Relaxed surfaces of Gd2Fe3Ni7 (R3m)

Miller indices refer to the conventional cell with roughly a = 4.9 Å, c = 23.8 Å. A slab's termination, or an adsorbate's site, needn't be the most stable one. Unless it was free, the lattice is the bulk crystal's, which may come from another functional.

A (0001) slab (6 Fe, 4 Gd and 14 Ni atoms, net moment 4.6 μB), relaxed in r2SCAN with the first 8 atoms held:
24
Lattice="4.9379 0 0 -2.469 4.2764 0 0 0 29.1983" pbc="T T F"
Fe 0 0 11.79
Gd 0 2.851 12.411
Ni 1.267 0.731 13.729
Ni 3.671 0.731 13.729
Ni 2.469 2.813 13.729
Fe 0 2.851 15.469
Ni 2.469 1.425 15.683
Gd 0 0 16.206
Ni 0 2.851 7.92
Fe 0 0 7.994
Gd 2.469 1.425 8.018
Ni 0 1.443 9.894
Ni -1.219 3.555 9.894
Ni 1.219 3.555 9.894
Fe 2.469 1.425 11.214
Ni 2.469 0.012 17.687
Ni 1.245 2.132 17.687
Ni 3.693 2.132 17.687
Fe 0 0 19.209
Fe 0 2.851 19.532
Gd 2.469 1.425 20.259
Ni 0 1.4 21.42
Ni -1.256 3.576 21.42
Ni 1.256 3.576 21.42

A (0001) slab (6 Fe, 4 Gd and 14 Ni atoms, net moment 4.8 μB), relaxed in r2SCAN with the first 8 atoms held:
24
Lattice="4.9379 0 0 -2.469 4.2764 0 0 0 29.4653" pbc="T T F"
Fe 2.469 1.425 13.259
Ni 0 0 13.473
Gd 0 2.851 13.996
Ni 1.232 0.711 15.469
Ni 3.706 0.711 15.469
Ni 2.469 2.854 15.469
Fe 0 2.851 17.019
Fe 2.469 1.425 17.359
Ni 2.469 0.015 7.783
Ni 1.248 2.13 7.783
Ni 3.69 2.13 7.783
Fe 0 0 8.576
Fe 0 2.851 9.611
Gd 2.469 1.425 10.174
Ni 0 1.391 11.537
Ni -1.264 3.581 11.537
Ni 1.264 3.581 11.537
Gd 0 0 17.892
Ni -1.218 2.147 19.371
Ni 1.218 2.147 19.371
Ni 0 4.258 19.371
Fe 0 0 20.678
Ni 0 2.851 21.297
Gd 2.469 1.425 21.882

A (01-12) slab (9 Fe, 6 Gd and 21 Ni atoms, net moment 7.4 μB), relaxed in r2SCAN with the first 12 atoms held:
36
Lattice="4.9379 0 0 0 8.2853 0 0 0 25.9265" pbc="T T F"
Gd 2.469 1.179 11.705
Gd 0 5.411 11.738
Ni 0 2.563 12.209
Ni 2.469 6.635 12.226
Fe 2.469 4.017 12.745
Fe 0 8.282 12.79
Ni 1.237 1.826 14.221
Ni 3.701 1.826 14.221
Fe 0 3.846 14.201
Ni 1.267 5.919 14.181
Ni 3.671 5.919 14.181
Ni 2.469 7.992 14.202
Gd 2.469 6.807 7.513
Gd 0 2.607 7.616
Ni 2.469 4.011 8.215
Ni 0 8.118 8.202
Fe 2.469 1.324 8.911
Fe 0 5.455 8.871
Ni 0 1.178 10.138
Ni 1.21 3.289 10.146
Ni 3.728 3.289 10.146
Fe 2.469 5.32 10.145
Ni 1.237 7.377 10.064
Ni 3.701 7.377 10.064
Gd 2.469 3.914 15.818
Gd 0 7.966 15.751
Ni 0 5.154 16.236
Ni 2.469 1.177 16.268
Fe 0 2.481 17.273
Fe 2.469 6.636 17.631
Ni 1.198 0.42 18.159
Ni 3.74 0.42 18.159
Ni 1.216 4.496 18.183
Ni 3.722 4.496 18.183
Ni 0 6.593 18.174
Fe 2.469 2.42 18.41

A (10-11) slab (9 Fe, 6 Gd and 21 Ni atoms, net moment 6.8 μB), relaxed in r2SCAN with the first 12 atoms held:
36
Lattice="4.9379 0 0 -2.469 7.9089 0 0 0 27.2359" pbc="T T F"
Fe 0 7.291 11.896
Ni 1.267 1.75 12.168
Ni 3.671 1.75 12.168
Ni 2.469 5.767 12.173
Gd 0 4.318 12.441
Fe 2.469 7.883 13.237
Fe 2.469 3.85 13.976
Ni 0 2.145 14.327
Ni -1.232 6.153 14.28
Ni 1.232 6.153 14.28
Gd 2.469 0.843 14.527
Ni 0 4.318 15.34
Gd 2.469 3.506 7.998
Ni 1.159 1.003 8.094
Ni 3.779 1.003 8.094
Ni 0 4.822 8.096
Fe 2.469 6.511 8.063
Fe 0 7.063 8.797
Fe 0 3.064 9.751
Ni 2.469 1.384 10.096
Ni -1.25 5.39 10.053
Ni 1.25 5.39 10.053
Gd 0 0.077 10.378
Ni 2.469 3.54 11.05
Fe 0 0.242 16.34
Ni 1.179 2.502 16.416
Ni 3.759 2.502 16.416
Ni 0 6.588 16.364
Gd 2.469 5.093 16.59
Fe 2.469 0.837 17.521
Ni 2.469 3.037 18.446
Fe 0 4.956 18.415
Ni -1.3 7.002 18.371
Ni 1.3 7.002 18.371
Gd 0 1.777 18.999
Ni 2.469 5.115 19.284

A (11-20) slab (15 Fe, 10 Gd and 35 Ni atoms, net moment 11.4 μB), relaxed in r2SCAN:
60
Lattice="8.2853 0 0 -2.9429 8.0305 0 0 0 27.7897" pbc="T T F"
Ni 0.989 2.289 7.982
Ni 4.521 2.31 7.969
Gd 2.762 4.237 8.638
Gd 5.342 7.858 8.639
Fe 6.834 2.558 8.813
Ni -0.094 4.533 9.074
Ni 5.519 0.538 9.21
Ni 1.142 6.659 9.178
Fe 2.776 1.158 9.251
Fe 5.585 4.792 9.325
Ni -0.98 6.509 10.04
Ni 0.581 2.482 10.208
Ni 4.832 2.572 10.247
Ni 3.287 6.562 10.179
Fe 1.533 4.945 11.124
Fe 7.017 0.972 11.195
Ni 1.274 0.51 11.292
Ni 2.665 2.557 11.352
Ni 4.031 4.545 11.391
Fe 5.316 6.536 11.353
Gd -1.341 4.016 11.513
Gd 1.145 7.998 11.588
Ni 0.623 2.42 12.641
Ni 4.717 2.585 12.689
Ni -0.981 6.499 12.7
Ni 3.316 6.545 12.659
Gd 0.009 0.021 13.895
Ni 5.484 0.527 13.895
Fe 2.766 1.302 13.895
Fe 6.78 2.461 13.895
Gd 2.54 4.14 13.895
Ni -0.221 4.535 13.895
Fe 5.385 5.026 13.895
Ni 1.127 6.504 13.895
Ni 0.623 2.42 15.149
Ni 4.717 2.585 15.101
Ni -0.981 6.499 15.09
Ni 3.316 6.545 15.131
Gd 1.145 7.998 16.202
Gd -1.341 4.016 16.277
Ni 2.665 2.557 16.438
Ni 4.031 4.545 16.399
Fe 5.316 6.536 16.437
Ni 1.274 0.51 16.498
Fe 7.017 0.972 16.595
Fe 1.533 4.945 16.666
Ni 4.832 2.572 17.543
Ni 0.581 2.482 17.582
Ni 3.287 6.562 17.611
Ni -0.98 6.509 17.75
Fe 2.776 1.158 18.538
Fe 5.585 4.792 18.465
Ni 5.519 0.538 18.579
Ni 1.142 6.659 18.612
Ni -0.094 4.533 18.716
Fe 6.834 2.558 18.976
Gd 2.762 4.237 19.152
Gd 5.342 7.858 19.15
Ni 0.989 2.289 19.808
Ni 4.521 2.31 19.82

A (11-26) slab (15 Fe, 10 Gd and 35 Ni atoms, net moment 11.1 μB), relaxed in r2SCAN with the first 22 atoms held:
60
Lattice="8.5527 0 0 2.8509 9.2142 0 0 0 24.9721" pbc="T T F"
Ni 5.705 3.186 11.029
Ni 7.09 7.742 10.996
Fe 1.425 4.494 11.859
Fe 2.851 9.211 11.929
Ni 2.851 0.178 12.043
Fe 4.276 4.781 12.041
Ni 5.008 7.098 12.011
Ni 3.562 2.523 12.073
Ni 7.839 2.526 12.069
Ni 9.284 7.063 12.066
Gd 5.702 0.619 12.323
Gd 7.127 5.306 12.374
Ni 1.428 1.863 13.113
Ni 2.813 6.419 13.081
Fe 5.702 3.171 13.943
Fe 7.127 7.888 14.013
Fe 8.553 3.458 14.126
Ni 9.284 5.775 14.095
Ni 9.978 8.069 14.128
Ni 3.562 1.203 14.153
Ni 7.839 1.2 14.158
Ni 5.008 5.74 14.15
Gd 5.697 3.353 7.944
Fe 9.994 6.987 7.926
Fe 4.175 7.454 7.859
Gd 7.141 8.02 7.925
Ni 2.063 0.566 7.987
Ni 6.382 0.589 7.996
Ni 7.858 5.286 8.012
Fe 8.579 2.384 8.078
Ni 2.885 2.709 8.07
Ni 3.5 5.25 8.082
Ni 1.407 4.472 8.821
Ni 11.312 9.052 8.811
Fe 4.424 1.31 9.692
Fe 5.786 5.832 9.688
Ni 5.053 8.325 9.909
Ni 9.229 8.424 9.908
Ni 7.149 1.504 9.984
Ni 3.619 3.843 9.985
Ni 7.796 3.841 9.955
Fe 8.542 6.123 9.984
Gd 1.498 1.932 10.34
Gd 2.873 6.618 10.339
Gd 4.247 8.482 14.341
Gd 2.851 3.944 14.398
Ni 5.725 0.557 15.207
Ni 7.115 5.097 15.192
Fe 1.624 1.711 16.045
Ni 4.992 4.396 16.107
Ni 9.344 4.39 16.129
Ni 5.68 6.804 16.144
Ni 6.359 9.073 16.124
Ni 10.802 9.095 16.15
Fe 4.272 2.104 16.239
Fe 3.248 6.339 16.196
Gd 8.646 7.207 16.545
Gd 7.241 2.601 16.681
Ni 4.251 8.505 17.045
Ni 2.811 3.82 17.052

A (02-21) slab (15 Fe, 10 Gd and 35 Ni atoms, net moment 11.2 μB), relaxed in r2SCAN with the first 24 atoms held:
60
Lattice="4.9379 0 0 -2.469 15.6239 0 0 0 25.6234" pbc="T T F"
Gd 0 15.306 10.893
Ni -1.202 8.808 10.994
Ni 1.202 8.808 10.994
Ni 0 0.991 11.05
Fe 2.469 2.728 11.172
Fe 2.469 6.81 11.546
Gd 2.469 11.208 11.949
Ni 1.232 4.863 12.084
Ni 3.706 4.863 12.084
Ni 0 12.676 12.08
Fe 2.469 14.218 12.224
Ni 0 2.811 12.611
Gd 0 7.299 13.022
Ni 1.202 0.801 13.123
Ni 3.736 0.801 13.123
Ni 2.469 8.608 13.179
Fe 0 10.345 13.301
Fe 0 14.427 13.675
Gd 2.469 3.201 14.078
Ni 0 4.669 14.209
Ni -1.237 12.48 14.214
Ni 1.237 12.48 14.214
Fe 2.469 6.211 14.354
Ni 2.469 10.427 14.74
Gd 0 11.444 7.609
Ni 2.469 12.813 7.914
Ni 1.199 5.418 8.104
Ni 3.739 5.418 8.104
Fe 0 14.417 8.295
Gd 2.469 7.809 8.499
Ni 2.469 3.265 8.604
Ni 1.296 1.16 8.938
Ni 3.642 1.16 8.938
Ni 0 9.022 8.973
Fe 2.469 10.766 9.204
Fe 2.469 14.809 9.173
Gd 0 3.564 9.754
Ni -1.212 12.879 9.945
Ni 1.212 12.879 9.945
Ni 2.469 5.14 10.02
Fe 0 6.642 10.015
Ni 0 10.829 10.46
Gd 2.469 14.98 15.121
Ni 2.469 0.639 15.299
Ni -1.275 8.377 15.267
Ni 1.275 8.377 15.267
Fe 0 6.441 15.837
Fe 0 2.358 16.293
Ni 1.271 4.478 16.256
Ni 3.667 4.478 16.256
Ni 2.469 12.396 16.323
Gd 0 11 16.36
Fe 0 14.042 16.483
Ni 2.469 2.473 16.814
Fe 2.469 9.512 16.993
Ni 1.252 0.397 17.338
Ni 3.686 0.397 17.338
Ni 0 8.385 17.295
Gd 2.469 6.65 17.524
Fe 2.469 14.068 17.886

A (1 0 -1 10) slab (15 Fe, 10 Gd and 35 Ni atoms, net moment 10.2 μB), relaxed in r2SCAN with the first 22 atoms held:
60
Lattice="4.9379 0 0 0 16.2392 0 0 0 25.1201" pbc="T T F"
Ni 0 10.036 11.212
Ni 2.469 1.923 11.284
Fe 2.469 6.478 11.787
Fe 0 14.535 11.901
Ni 1.237 11.917 12.238
Ni 3.701 11.917 12.238
Ni 1.267 3.751 12.282
Ni 3.671 3.751 12.282
Ni 0 7.832 12.282
Fe 2.469 15.949 12.286
Gd 0 1.259 12.423
Gd 2.469 9.333 12.506
Ni 0 5.677 13.333
Ni 2.469 13.79 13.26
Fe 0 10.232 13.836
Fe 2.469 2.05 13.95
Fe 0 3.464 14.334
Ni 1.202 7.504 14.33
Ni 3.736 7.504 14.33
Ni 2.469 11.585 14.331
Ni 1.232 15.671 14.287
Ni 3.706 15.671 14.287
Gd 0 10.049 8.076
Gd 2.469 1.931 8.156
Fe 0 7.028 8.228
Fe 2.469 8.332 8.157
Ni 0 0.536 8.271
Ni 1.164 4.481 8.292
Ni 3.774 4.481 8.292
Ni 1.291 12.578 8.308
Ni 3.646 12.578 8.308
Fe 2.469 15.163 8.271
Ni 0 14.495 9.06
Ni 2.469 6.268 9.155
Fe 0 2.649 9.688
Fe 2.469 10.678 9.696
Ni 1.216 8.211 10.129
Ni 3.722 8.211 10.129
Ni 1.238 0.048 10.19
Ni 3.7 0.048 10.19
Ni 2.469 4.031 10.203
Fe 0 12.159 10.216
Gd 2.469 13.678 10.515
Gd 0 5.522 10.583
Gd 2.469 5.012 14.433
Gd 0 13.125 14.452
Ni 0 1.291 15.326
Ni 2.469 9.425 15.422
Fe 0 5.599 16.108
Fe 2.469 13.608 16.106
Ni 1.252 3.248 16.241
Ni 3.686 3.248 16.241
Fe 2.469 7.202 16.265
Ni 1.222 11.338 16.267
Ni 3.716 11.338 16.267
Ni 0 15.216 16.29
Gd 2.469 0.545 16.621
Gd 0 8.84 16.7
Ni 2.469 5.101 17.119
Ni 0 13.141 17.149

A (01-18) slab (15 Fe, 10 Gd and 35 Ni atoms, net moment 11.5 μB), relaxed in r2SCAN with the first 24 atoms held:
60
Lattice="4.9379 0 0 0 13.8044 0 0 0 26.2837" pbc="T T F"
Ni 2.469 0.707 11.323
Fe 2.469 7.607 11.32
Ni 0 11.024 11.337
Ni 0 4.19 11.364
Ni 1.202 9.304 12.51
Ni 3.736 9.304 12.51
Ni 1.237 2.42 12.571
Ni 3.701 2.42 12.571
Fe 2.469 5.061 12.646
Gd 0 6.78 12.637
Gd 0 13.629 12.558
Fe 2.469 12.036 12.753
Fe 0 4.075 13.73
Ni 2.469 7.492 13.746
Ni 0 10.979 13.733
Ni 2.469 0.657 13.774
Ni 1.267 5.772 14.92
Ni 3.671 5.772 14.92
Gd 2.469 3.248 15.047
Gd 2.469 10.096 14.968
Ni 1.232 12.692 14.981
Ni 3.706 12.692 14.981
Fe 0 1.528 15.056
Fe 0 8.504 15.163
Gd 0 13.77 7.407
Gd 0 6.82 7.645
Ni 1.247 2.56 7.916
Ni 3.691 2.56 7.916
Ni 1.261 9.488 7.995
Ni 3.677 9.488 7.995
Fe 2.469 12.012 8.086
Fe 2.469 4.988 8.247
Ni 2.469 0.708 8.8
Ni 0 4.296 8.816
Ni 2.469 7.626 8.888
Fe 0 11.218 8.858
Fe 0 1.345 9.866
Ni 1.231 12.885 10.045
Ni 3.707 12.885 10.045
Ni 1.218 5.949 10.144
Ni 3.72 5.949 10.144
Fe 0 8.534 10.06
Gd 2.469 3.237 10.284
Gd 2.469 10.29 10.306
Fe 2.469 0.53 16.13
Ni 2.469 7.483 16.098
Ni 0 3.943 16.155
Ni 0 10.949 16.224
Ni 1.242 2.26 17.34
Ni 3.696 2.26 17.34
Gd 0 6.527 17.447
Ni 1.286 9.167 17.359
Ni 3.652 9.167 17.359
Fe 2.469 11.59 17.53
Gd 0 13.497 17.558
Fe 2.469 4.577 17.773
Ni 2.469 0.218 18.383
Ni 2.469 7.109 18.359
Ni 0 4.007 18.462
Fe 0 10.7 18.519
